Relaxed structures: amorphous SiO2/HfO2 with an oxide layer of 75% Pa and 25% Ta

Each slab has the added oxide between SiO2 below and HfO2 above. Learned potentials melted, quenched and relaxed it. DFT then relaxed only its middle, for up to 12 steps.

A slab (Hf24O116Pa6Si24Ta2), relaxed in r2SCAN:
172
Lattice="10.5 0 0 0 10.5 0 0 0 30" pbc="T T F"
O 9.98 6.447 5.366
O 8.835 9.25 5.387
O 1.002 4.284 5.713
O 8.344 1.584 5.794
Si 9.176 7.733 6.005
O 3.7 4.014 6.13
O 8.813 4.104 6.108
O 4.013 0.08 6.168
O 2.123 1.965 6.233
Si 10.143 5.045 6.207
O 7.734 7.048 6.197
O 5.351 8.254 6.161
Si 8.335 0.041 6.316
O 6.27 3.27 6.378
Si 2.203 3.553 6.538
Si 7.845 2.907 6.629
O 1.362 9.98 6.592
O 5.545 5.747 6.748
O 6.756 10.362 6.655
Si 2.582 0.539 6.82
Si 5.262 9.753 6.784
Si 5.084 4.227 6.946
Si 6.294 7.138 6.878
O 10.095 8.07 7.301
O 9.394 0.018 7.571
Si 0.196 9.522 7.657
O 10.331 5.324 7.809
O 1.98 3.914 8.126
O 7.871 2.614 8.244
O 2.798 0.661 8.42
O 6.611 7.559 8.425
O 4.989 9.603 8.371
O 4.756 4.007 8.516
Si 0.583 4.335 8.856
O 10.26 2.956 9.028
O 0.914 9.46 9.106
Si 6.042 8.792 9.311
Si 8.751 2.917 9.535
O 7.157 9.898 9.684
Si 2.135 10.34 9.709
Si 4.748 3.656 10.091
O 8.435 4.344 10.249
O 0.936 4.942 10.308
O 8.605 1.591 10.391
O 2.944 9.095 10.387
O 4.67 2.055 10.479
O 3.519 4.531 10.619
O 5.363 8.222 10.668
Si 7.806 0.301 10.837
O 1.761 0.866 10.91
O 6.021 4.157 10.921
Si 2.117 4.607 11.374
Si 7.43 4.649 11.52
Si 4.099 8.855 11.47
O 8.838 9.877 11.627
Si 5.127 1.27 11.844
O 6.725 0.962 11.868
O 4.448 10.319 12.01
O 1.954 3.212 12.158
O 7.208 6.106 12.18
Si 1.422 1.685 12.28
O 2.174 5.819 12.417
O 10.325 1.853 12.46
O 8.025 3.685 12.676
O 3.806 7.854 12.741
O 4.676 2.092 13.138
Si 8.723 9.258 13.107
O 9.743 8.018 13.178
O 7.155 8.86 13.359
Si 2.765 6.808 13.522
O 2.094 1.036 13.637
Pa 8.828 2.203 13.886
Pa 6.437 6.984 14.024
O 9.227 10.443 14.133
O 1.571 7.514 14.302
O 0.145 5.194 14.433
O 3.776 6.033 14.579
O 6.977 2.128 14.745
O 6.562 5.158 14.837
Ta 10.177 7.053 14.802
O 8.215 7.075 14.921
Pa 3.745 1.739 14.992
O 4.306 10.091 15.146
O 0.218 2.203 15.167
O 4.631 3.699 15.218
O 2.422 3.679 15.608
O 8.744 3.655 15.838
Pa 0.352 0.033 15.888
Si 3.583 4.927 15.87
O 10.216 8.648 15.928
Pa 0.331 4.155 16.229
Pa 6.608 3.569 16.258
O 5.432 7.674 16.385
O 2.29 1.048 16.637
O 9.839 6.171 16.591
Ta 4.041 8.995 16.613
O 9.151 0.885 16.665
O 5.379 1.776 16.749
O 2.342 5.734 16.743
O 2.276 8.676 16.69
O 4.759 5.111 17.109
O 7.403 5.205 18.094
O 4.281 10.135 18.148
O 0.382 0.014 18.319
O 0.405 2.595 18.301
Hf 5.761 6.565 18.283
O 7.348 2.575 18.385
O 7.46 7.745 18.398
O 7.325 0.024 18.485
O 0.352 5.178 18.461
Hf 1.98 6.603 18.501
O 3.886 7.534 18.472
O 0.317 7.75 18.52
Hf 9.046 1.133 18.645
Hf 9.122 6.484 18.588
Hf 5.67 1.196 18.719
Hf 2.058 1.288 18.677
O 3.813 2.337 18.674
O 5.504 5.016 19.761
O 2.402 5.051 19.771
Hf 7.334 3.948 19.889
Hf 0.323 3.838 19.951
Hf 3.909 3.795 20.014
Hf 3.959 8.999 19.981
Hf 0.402 9.13 19.953
Hf 7.378 9.091 19.954
O 2.269 10.259 19.984
O 9.036 5.049 20.105
O 9.163 10.243 20.158
O 9.154 2.516 20.321
O 5.68 7.695 20.308
O 5.571 10.255 20.276
O 1.989 2.53 20.419
O 5.711 2.516 20.41
O 9.121 7.732 20.395
O 2.129 7.758 20.397
O 0.377 3.635 22.051
O 3.875 3.634 22.055
O 7.38 3.638 22.057
O 0.381 8.884 22.064
O 3.89 8.887 22.062
O 7.386 8.889 22.067
O 0.382 1.11 22.246
O 3.881 6.364 22.25
O 3.881 1.111 22.252
O 7.382 1.115 22.258
O 0.381 6.363 22.25
O 7.381 6.365 22.257
Hf 2.13 2.229 22.536
Hf 5.63 2.229 22.543
Hf 9.133 2.23 22.54
Hf 2.132 7.48 22.545
Hf 5.633 7.481 22.549
Hf 9.133 7.483 22.55
Hf 0.379 4.893 23.634
Hf 3.878 4.894 23.636
Hf 7.38 4.894 23.641
Hf 0.383 10.147 23.642
Hf 3.883 10.146 23.644
Hf 7.383 10.147 23.648
O 2.128 3.604 24.005
O 5.629 3.604 24.01
O 9.13 3.605 24.009
O 2.135 8.855 24.014
O 5.633 8.857 24.018
O 9.133 8.856 24.022
O 2.13 0.797 24.067
O 5.63 0.797 24.072
O 9.136 0.798 24.069
O 2.13 6.043 24.065
O 5.627 6.043 24.072
O 9.132 6.045 24.07

A slab (Hf24O116Pa6Si24Ta2), relaxed in r2SCAN:
172
Lattice="10.5 0 0 0 10.5 0 0 0 30" pbc="T T F"
O 6.786 10.088 5.389
O 1.712 0.873 5.518
O 9.535 0.22 5.595
O 4.285 0.281 5.583
O 4.627 8.132 5.649
O 7.779 2.079 5.949
O 3.583 2.873 5.941
O 4.343 5.45 5.896
O 2.183 6.984 5.964
Si 5.308 9.598 6
Si 8.001 0.454 6.127
Si 3.167 1.306 6.15
Si 0.483 0.132 6.329
O 9.868 6.897 6.274
Si 3.774 6.914 6.36
O 8.024 4.979 6.54
O 0.832 9.074 6.603
Si 4.42 4.039 6.724
Si 0.841 7.464 6.752
Si 7.532 3.424 6.873
O 5.934 3.531 6.931
Si 8.569 6.41 7.163
O 7.524 7.674 7.405
O 5.565 9.463 7.597
O 7.997 10.326 7.657
O 0.487 0.898 7.776
O 3.092 1.121 7.755
O 3.866 6.94 8.005
O 8.294 2.97 8.224
O 3.903 4.361 8.238
Si 7.041 9.083 8.159
O 1.005 6.893 8.276
Si 1.804 0.98 8.721
O 9.058 6.115 8.673
Si 3.947 5.738 9.111
O 1.605 2.381 9.546
O 6.794 8.775 9.708
Si 8.406 2.702 9.828
O 2.053 10.355 9.806
O 5.374 5.756 9.852
Si 1.353 6.719 9.863
O 2.692 5.844 10.07
O 9.785 3.514 10.242
Si 9.119 6.411 10.244
O 4.115 8.802 10.313
O 6.959 3.199 10.427
O 8.643 1.301 10.633
O 0.132 5.946 10.584
Si 0.765 3.043 10.735
O 1.598 8.065 10.705
O 9.165 7.935 10.821
Si 5.637 8.774 10.848
Si 2.649 9.278 10.843
O 7.825 5.777 10.965
Si 6.223 5.921 11.214
O 1.615 4.125 11.613
O 5.814 7.408 11.732
O 5.892 10.124 11.663
O 0.575 2.013 12.011
Si 6.588 3.251 12.021
O 5.888 4.706 12.244
Si 9.326 8.341 12.378
O 2.749 9.8 12.362
O 9.877 9.84 12.436
O 5.6 2.052 12.553
Pa 9.209 1.289 12.751
O 7.997 3.055 12.798
Si 5.942 0.516 12.995
O 7.857 8.277 13.1
O 10.245 7.36 13.307
O 7.431 0.446 13.627
Pa 1.716 3.701 13.654
O 2.795 1.979 13.756
O 3.504 4.819 14.005
O 5.023 10.252 14.099
Hf 2.936 0.026 14.191
O 10.147 2.635 14.51
O 5.528 6.643 14.717
O 0.927 10.364 14.657
O 0.098 5.254 14.807
Si 10.062 6.798 14.828
Pa 6.935 8.297 14.936
Si 4.324 5.651 15.154
O 8.51 6.891 15.306
O 8.686 9.556 15.695
O 3.214 9.129 15.84
O 1.806 3.469 15.926
O 3.155 6.429 15.949
O 0.429 7.785 15.868
O 3.607 1.075 16.053
Ta 10.447 9.884 16.128
O 4.877 4.465 16.203
Pa 9.911 3.606 16.32
O 7.889 4.242 16.634
Hf 3.61 2.926 16.661
O 5.961 8.481 16.818
O 10.456 1.154 16.914
O 5.993 0.622 16.986
Hf 2.21 7.637 17.103
Ta 4.445 10.014 17.113
O 10.483 5.119 17.574
O 1.003 9.502 17.733
O 5.115 2.795 18.19
Pa 6.524 4.554 18.225
O 3.55 8.486 18.302
O 2.499 2.95 18.41
O 3.279 0.417 18.483
O 5.263 6.311 18.455
Hf 1.214 0.966 18.599
O 7.798 2.624 18.647
O 2.348 6.16 18.611
O 7.812 6.345 18.611
O 7.949 9.664 18.71
O 0.074 2.769 18.827
Hf 6.748 0.85 18.864
Hf 6.441 7.956 18.933
O 5.431 9.759 18.963
Hf 1.213 4.523 19.072
O 10.182 7.833 19.942
O 10.472 0.51 20.009
O 5.068 4.519 20.129
Hf 3.821 6.353 20.1
Pa 3.993 2.67 20.157
Hf 9.054 2.793 20.232
Hf 3.745 9.584 20.191
Hf 9.018 6.285 20.254
Hf 9.202 9.522 20.271
O 5.342 1.167 20.4
O 10.287 4.697 20.426
O 5.095 7.889 20.48
O 7.779 4.414 20.57
O 2.53 0.963 20.688
O 7.971 1.001 20.674
O 2.547 4.493 20.676
O 7.703 7.94 20.708
O 2.575 8.003 20.726
O 3.674 2.728 22.347
O 8.925 2.724 22.343
O 3.674 6.226 22.345
O 8.923 6.222 22.343
O 3.674 9.725 22.346
O 8.923 9.722 22.344
O 1.145 2.724 22.542
O 6.396 2.723 22.541
O 1.146 6.225 22.54
O 6.395 6.223 22.539
O 1.146 9.725 22.541
O 6.395 9.723 22.539
Hf 2.258 0.975 22.83
Hf 7.508 0.973 22.826
Hf 2.259 4.476 22.83
Hf 7.509 4.473 22.826
Hf 2.26 7.975 22.828
Hf 7.508 7.974 22.826
Hf 4.923 2.723 23.931
Hf 10.171 2.723 23.929
Hf 4.922 6.223 23.929
Hf 10.171 6.222 23.929
Hf 4.922 9.722 23.93
Hf 10.172 9.722 23.93
O 3.625 0.976 24.304
O 8.874 0.976 24.301
O 3.625 4.48 24.305
O 8.875 4.475 24.302
O 3.625 7.976 24.305
O 6.068 7.972 24.349
O 8.874 7.974 24.301
O 0.817 0.973 24.353
O 6.067 0.973 24.352
O 0.815 4.473 24.352
O 6.067 4.472 24.351
O 0.817 7.974 24.353

A slab (Hf24O116Pa6Si24Ta2), relaxed in r2SCAN:
172
Lattice="10.5 0 0 0 10.5 0 0 0 30" pbc="T T F"
O 10.209 9.089 5.501
O 7.659 10.104 5.491
O 9.969 1.146 5.588
O 5.818 1.536 5.606
O 5.078 9.391 5.566
O 4.571 6.675 5.682
O 2.568 8.235 5.701
O 1.618 2.688 5.851
Si 9.177 10.267 6.021
Si 6.171 0 6.067
O 4.926 4.071 6.052
O 2.42 5.132 6.092
O 7.561 3.459 6.24
Si 4.148 8.184 6.155
Si 1.2 8.951 6.215
O 1.77 10.483 6.227
Si 0.911 1.338 6.357
Si 6.017 2.934 6.445
Si 4.015 5.354 6.47
Si 1.333 4.062 6.686
O 10.188 4.301 6.692
Si 8.727 3.839 7.33
O 0.701 8.116 7.519
O 6.209 0.022 7.697
O 9.097 10.41 7.661
O 4.386 8.223 7.778
O 0.667 1.459 7.957
O 5.759 2.565 8.016
O 4.184 5.686 8.079
O 1.819 3.884 8.207
O 8.077 5.046 8.191
O 8.884 2.545 8.303
Si 9.695 1.157 8.547
Si 5.887 1.155 8.806
Si 4.749 7.035 8.838
O 6.361 6.863 9.048
Si 0.97 7.788 9.054
O 1.484 6.261 9.215
Si 7.434 5.748 9.498
Si 1.865 4.711 9.582
O 2.235 8.739 9.586
O 4.508 1.053 9.689
O 7.101 1.094 9.866
O 10.281 8.399 9.944
O 9.731 0.528 10.033
O 3.197 4.058 10.29
O 4.141 7.188 10.322
O 8.631 6.405 10.365
O 0.682 4.352 10.643
O 6.609 4.831 10.579
Si 3.026 8.251 10.921
Si 9.785 9.636 10.884
Pa 3.712 2.234 11.325
Si 6.932 1.507 11.417
O 8.344 8.918 11.365
O 5.755 2.617 11.561
Si 8.498 7.307 11.716
O 3.983 9.304 11.745
O 8.35 2.142 11.881
O 1.562 2.198 11.892
O 1.938 7.6 11.901
Si 1.064 3.744 12.092
Si 6.421 5.204 12.157
O 0.153 10.026 12.192
O 6.465 0.245 12.296
O 6.942 6.817 12.255
O 2.335 4.497 12.78
O 4.937 5.108 12.782
O 9.668 7.099 12.758
O 10.15 3.864 12.905
Si 8.643 3.228 13.03
O 7.512 4.375 13.034
Pa 5.69 8.928 13.011
O 3.928 1.655 13.34
Si 3.546 5.16 13.729
Pa 1.062 7.513 13.892
O 3.217 6.707 14.025
Pa 0.48 0.593 14.121
O 7.191 8.711 14.192
O 2.09 9.664 14.262
O 8.851 2.438 14.427
O 0.558 5.736 14.632
O 4.905 10.082 14.606
Si 4.658 1.199 14.741
O 1.197 2.498 14.736
O 9.886 9.401 14.687
O 3.679 4.209 15.009
O 5.92 2.117 15.104
Hf 10.431 3.972 15.439
O 8.5 4.658 15.745
O 3.561 1.17 15.978
O 7.833 0.545 16.138
O 1.438 8.013 16.129
O 0.992 0.367 16.243
Hf 7.528 2.667 16.211
Pa 8.264 9.13 16.201
Hf 2.674 9.6 16.292
Hf 2.796 3.136 16.466
O 6.708 7.446 16.606
O 9.302 7.244 16.731
O 1.235 4.263 16.772
O 9.57 2.477 16.941
O 4.276 8.421 16.859
O 6.476 4.396 17.078
Ta 7.784 5.854 17.092
Hf 0.116 1.134 17.935
O 9.706 9.637 17.883
O 3.936 3.546 17.954
Hf 0.534 7.736 17.967
O 6.906 2.22 18.094
Ta 5.464 8.107 18.234
O 1.829 2.086 18.261
O 1.917 9.377 18.326
O 6.991 9.414 18.311
O 8.859 5.339 18.52
O 1.722 6.343 18.524
O 6.527 6.351 18.762
Hf 5.739 3.946 19.008
O 4.621 9.895 18.977
Hf 6.114 0.751 19.1
O 4.216 7.529 19.557
O 9.686 7.638 19.665
O 9.972 0.736 19.824
O 4.894 2.126 19.778
Hf 2.922 2.775 19.862
O 4.227 4.672 20.083
Hf 2.97 9.497 20.092
Hf 2.769 6.064 20.151
Hf 8.081 6.151 20.2
Pa 8.925 9.558 20.238
O 7.068 4.442 20.528
O 7.305 0.556 20.587
O 2.392 0.842 20.565
O 1.778 4.299 20.571
O 1.88 7.918 20.679
O 7.347 7.978 20.653
O 0.16 2.602 22.247
O 0.165 6.105 22.249
O 5.413 6.103 22.25
O 0.163 9.607 22.25
O 5.41 2.605 22.251
O 5.413 9.606 22.251
O 2.688 2.604 22.449
O 7.939 2.603 22.446
O 2.692 6.103 22.447
O 7.941 6.104 22.444
O 2.691 9.604 22.447
O 7.94 9.604 22.453
Hf 1.578 0.853 22.732
Hf 6.828 0.854 22.736
Hf 1.578 4.354 22.734
Hf 6.827 4.354 22.733
Hf 1.58 7.854 22.733
Hf 6.829 7.853 22.735
Hf 4.163 2.603 23.838
Hf 9.415 2.602 23.834
Hf 4.166 6.102 23.837
Hf 9.414 6.102 23.835
Hf 4.165 9.604 23.836
Hf 9.418 9.603 23.838
O 0.213 0.855 24.206
O 5.461 0.855 24.209
O 0.21 4.353 24.204
O 5.461 4.353 24.207
O 0.212 7.855 24.205
O 5.462 7.852 24.207
O 3.02 0.854 24.26
O 8.271 0.856 24.262
O 3.019 4.354 24.262
O 8.269 4.354 24.257
O 3.021 7.854 24.259
O 8.271 7.851 24.261

A slab (Hf24O116Pa6Si24Ta2), relaxed in r2SCAN:
172
Lattice="10.5 0 0 0 10.5 0 0 0 30" pbc="T T F"
O 7.376 3.233 5.104
O 6.539 0.26 5.512
Si 7.037 1.801 5.889
O 9.09 5.178 6.004
Si 7.638 4.477 6.145
O 6.461 5.6 6.058
O 8.537 1.467 6.417
O 4.227 7.091 6.518
O 10.352 9.984 6.473
O 5.668 2.308 6.629
O 6.605 8.215 6.576
O 0.634 2.072 6.697
O 10.481 7.232 6.732
Si 6.073 9.755 6.728
Si 5.798 6.813 6.887
O 4.453 9.65 6.865
Si 9.944 0.983 7.003
O 2.06 8.692 6.999
O 3.15 3.108 7.094
O 0.946 4.693 7.106
Si 10.15 5.696 7.129
Si 0.469 8.68 7.249
Si 3.575 8.362 7.335
Si 1.544 3.213 7.435
O 7.687 3.846 7.643
Si 4.573 2.698 7.755
O 6.627 10.364 8.144
O 5.784 6.479 8.494
O 9.738 0.863 8.604
O 9.519 5.755 8.622
O 4.537 1.378 8.71
O 5.279 3.87 8.669
O 0.088 8.867 8.831
O 3.736 7.984 8.924
O 1.504 2.949 9.022
Si 6.876 3.673 9.027
Si 5.978 0.838 9.276
O 6.984 2.105 9.478
Si 10.075 10.187 9.636
Si 5.065 7.364 9.651
O 7.661 4.609 10.106
Si 8.894 5.692 10.088
O 6.193 8.457 10.069
O 0.815 0.438 10.386
Si 1.477 1.957 10.412
O 8.707 9.727 10.399
O 8.332 7.124 10.5
O 5.478 0.342 10.733
Si 7.652 8.531 10.798
O 2.993 1.647 10.944
O 4.55 6.499 10.895
O 10.147 5.429 11.068
O 0.624 2.666 11.619
Si 4.379 1.12 11.65
O 2.123 6.097 11.925
Si 0.556 5.922 12.323
Si 3.682 6.412 12.265
O 7.362 8.728 12.343
O 5.09 2.32 12.429
O 3.873 10.474 12.744
O 8.805 2.733 12.996
Si 10.396 3.116 13.006
O 0.035 7.276 13.017
O 3.83 7.841 13.02
O 4.334 5.249 13.162
O 0.319 4.669 13.337
O 2.762 3.046 13.442
O 0.759 10.28 13.495
Si 4.218 9.204 13.778
Ta 4.563 3.507 13.941
Si 7.183 8.573 13.928
Pa 2.198 1.171 14.231
O 6.529 3.713 14.155
Hf 10.365 8.772 14.271
O 5.749 9.261 14.278
O 0.401 2.466 14.427
Si 7.966 2.986 14.398
O 7.155 7.019 14.364
O 8.492 9.228 14.611
O 8.773 4.28 15.016
O 3.195 9.531 14.977
O 4.223 1.809 15.076
O 7.84 1.849 15.534
O 1.908 5.788 15.656
O 4.388 4.181 15.782
Pa 7.221 5.654 15.982
O 0.742 8.624 16.03
Pa 0.282 4.327 16.182
O 2.039 0.97 16.271
O 9.489 6.246 16.467
O 5.35 6.581 16.573
O 2.091 3.536 16.864
Hf 3.82 2.264 17.041
Hf 2.431 9.526 16.998
O 6.875 4.051 17.093
Pa 3.344 5.624 17.112
O 9.595 3.181 17.307
O 3.662 8.059 17.418
Hf 7.655 2.29 17.516
Hf 10.254 7.691 17.68
O 5.649 1.775 17.8
O 8.885 9.007 18.045
O 7.3 6.487 18.118
O 3.473 0.456 18.183
O 1.34 6.047 18.196
Hf 5.584 7.785 18.336
O 3.996 3.828 18.463
O 1.209 8.965 18.511
O 6.25 9.686 18.485
O 8.086 1.095 19.196
O 4.503 6.259 19.305
O 7.91 3.741 19.587
O 0.907 3.834 19.643
O 9.833 6.995 19.564
O 0.939 0.903 19.671
Hf 8.035 9.546 19.73
Pa 4.836 0.411 19.808
O 4.478 8.74 19.896
Pa 7.893 5.828 20.12
Hf 0.929 5.792 20.191
O 7.018 7.766 20.219
Hf 4.385 3.876 20.432
O 5.723 2.361 20.524
Hf 1.089 9.49 20.451
Ta 1.052 2.378 20.732
O 2.011 7.551 20.652
O 3.017 2.426 20.791
Hf 7.853 2.202 20.871
Hf 3.915 7.219 20.983
O 9.651 9.806 20.996
O 6.029 5.109 21.128
O 2.868 5.239 21.114
O 6.519 10.478 21.06
O 9.716 5.181 21.175
O 2.787 10.225 21.152
O 9.744 2.166 21.369
O 0.961 3.595 22.739
O 4.455 3.595 22.738
O 7.958 3.6 22.733
O 0.956 8.846 22.736
O 4.464 8.847 22.734
O 7.955 8.848 22.736
O 0.957 0.871 22.936
O 4.461 0.871 22.929
O 7.959 0.876 22.92
O 0.961 6.12 22.931
O 4.458 6.123 22.927
O 7.958 6.123 22.928
Hf 2.709 5.006 23.223
Hf 6.207 5.007 23.218
Hf 9.708 5.009 23.219
Hf 2.708 10.258 23.219
Hf 6.21 10.255 23.218
Hf 9.706 10.258 23.219
Hf 0.958 2.344 24.323
Hf 4.46 2.34 24.32
Hf 7.958 2.342 24.315
Hf 0.958 7.592 24.319
Hf 4.46 7.592 24.318
Hf 7.957 7.593 24.32
O 2.71 1.193 24.746
O 6.213 1.191 24.743
O 9.703 1.194 24.746
O 2.708 3.634 24.697
O 6.207 3.633 24.689
O 9.707 3.636 24.69
O 2.71 6.444 24.746
O 6.207 6.442 24.745
O 9.708 6.444 24.745
O 2.708 8.885 24.688
O 6.208 8.884 24.694
O 9.703 8.885 24.691

A slab (Hf24O116Pa6Si24Ta2), relaxed in r2SCAN:
172
Lattice="10.5 0 0 0 10.5 0 0 0 30" pbc="T T F"
O 6.931 1.698 5.244
O 6.355 4.455 5.473
O 7.755 9.486 5.468
O 8.863 3.273 5.593
O 6.727 7.056 5.743
O 9.401 7.14 5.831
Si 7.271 3.165 5.888
Si 6.895 0.259 6.045
O 5.298 10.439 6.048
O 0.881 2.665 6.081
Si 8.002 7.991 6.13
O 4.234 6.1 6.158
Si 5.842 5.8 6.289
O 1.516 6.285 6.296
O 3.029 1.208 6.665
Si 10.006 3.238 6.73
O 3.01 3.944 6.688
Si 10.464 6.344 6.837
Si 2.876 5.554 6.881
Si 2.219 2.569 7
O 10.113 4.796 7.176
Si 4.367 0.51 7.251
O 7.133 3.147 7.5
O 7.339 0.576 7.604
O 8.03 8.326 7.714
O 6.109 5.636 7.876
O 9.803 2.257 8.048
O 5.075 1.674 8.153
O 4.183 9.731 8.213
O 10.271 7.116 8.261
Si 6.678 1.872 8.371
O 2.779 5.827 8.481
O 1.797 2.549 8.579
Si 8.895 7.682 8.919
Si 0.306 2.844 9.268
Si 6.336 6.299 9.304
O 5.522 7.69 9.314
O 7.922 6.52 9.525
Si 4.665 9.021 9.591
O 0.671 4.386 9.7
O 7.207 2.305 9.823
Si 2.062 5.229 9.829
O 9.329 8.513 10.256
O 5.675 10.065 10.342
O 5.796 5.25 10.387
O 9.939 2.291 10.538
O 3.402 8.622 10.514
O 3.226 4.365 10.596
O 1.729 6.546 10.69
Si 8.37 2.02 10.931
O 8.168 0.423 11.075
Si 4.531 4.993 11.351
Si 2.834 7.434 11.472
Si 6.798 10.18 11.488
O 4.067 6.445 11.916
Si 8.964 8.454 11.853
O 7.338 8.741 11.986
O 7.929 2.784 12.3
O 5.08 3.953 12.466
O 9.161 6.982 12.524
O 6.175 0.597 12.687
O 9.797 9.525 12.733
O 2.113 7.946 12.799
O 3.794 9.93 13.223
O 7.453 5.229 13.655
Si 4.987 0.319 13.755
Pa 6.539 3.362 13.821
Si 8.569 6.378 13.898
O 0.74 0.967 13.968
Si 10.287 10.137 14.158
O 4.702 1.786 14.403
O 7.863 7.617 14.726
Pa 2.777 8.534 14.687
O 9.723 5.73 14.826
O 4.82 7.628 14.776
O 0.964 3.733 14.906
O 0.716 9.058 14.93
O 5.689 10.012 15.03
O 9.019 0.091 15.102
O 5.317 4.362 15.222
Pa 2.01 1.969 15.34
O 8.858 3.281 15.501
O 2.918 0.183 15.588
Si 10.101 4.344 15.578
Ta 6.343 8.177 15.665
O 2.342 6.791 15.756
O 6.758 1.523 16.501
Pa 8.78 1.404 16.787
O 0.297 1.539 16.779
O 6.164 6.684 16.85
Pa 4.84 0.565 16.933
O 3.479 2.198 16.977
Ta 5.355 5.025 16.985
O 0.104 4.691 17.114
O 6.72 9.27 17.226
O 3.868 9.21 17.305
O 6.797 3.967 17.445
Hf 1.53 6.2 17.393
O 3.471 4.909 17.484
O 0.145 7.665 17.494
O 8.752 10.394 18.737
O 8.778 2.479 18.994
O 2.111 7.517 19.026
Pa 0.023 8.974 19.05
O 5.338 5.105 19.121
O 1.825 10.194 19.067
O 5.226 10.442 19.054
O 5.181 2.572 19.199
O 1.609 5.044 19.174
O 1.725 2.57 19.273
O 8.742 4.995 19.255
O 8.617 7.828 19.251
O 5.29 7.854 19.286
Hf 6.972 9.055 19.322
Hf 3.437 3.8 19.366
Hf 3.577 9.03 19.379
Hf 7.014 3.877 19.483
Hf 10.453 3.865 19.515
Hf 8.755 1.157 20.617
O 10.453 0.021 20.737
Hf 1.774 1.117 20.659
Hf 5.232 1.225 20.705
Hf 5.266 6.446 20.725
Hf 8.714 6.411 20.726
O 7.051 0.02 20.757
O 3.508 5.223 20.839
Hf 1.791 6.385 20.762
O 3.532 0.012 20.875
O -0.001 5.258 21.016
O 6.975 5.284 21.001
O 0.104 7.79 21
O 3.5 2.53 21.143
O 7.048 2.536 21.098
O 10.399 2.552 21.117
O 3.475 7.783 21.162
O 6.988 7.809 21.159
O 1.752 1.407 22.813
O 5.254 1.408 22.812
O 8.75 1.401 22.81
O 1.746 6.656 22.811
O 5.252 6.658 22.808
O 8.755 6.651 22.808
O 1.752 3.932 23.001
O 5.252 3.934 22.999
O 8.752 3.927 23.005
O 1.752 9.182 23.002
O 5.251 9.184 23
O 8.753 9.178 23.001
Hf 0.002 2.813 23.293
Hf 3.502 2.817 23.294
Hf 7 2.814 23.295
Hf 0.001 8.062 23.294
Hf 3.5 8.068 23.291
Hf 7.001 8.065 23.289
Hf 1.752 0.149 24.394
Hf 8.752 0.148 24.393
Hf 5.253 0.15 24.393
Hf 1.751 5.4 24.392
Hf 5.252 5.401 24.39
Hf 8.752 5.399 24.393
O -0.001 1.439 24.765
O 3.502 1.442 24.764
O 7.002 1.441 24.769
O 0.003 4.248 24.819
O 3.502 4.251 24.819
O 6.999 4.251 24.819
O -0.001 6.689 24.769
O 3.5 6.692 24.761
O 7.001 6.692 24.761
O 0.002 9.498 24.821
O 3.503 9.5 24.82
O 7.001 9.499 24.816
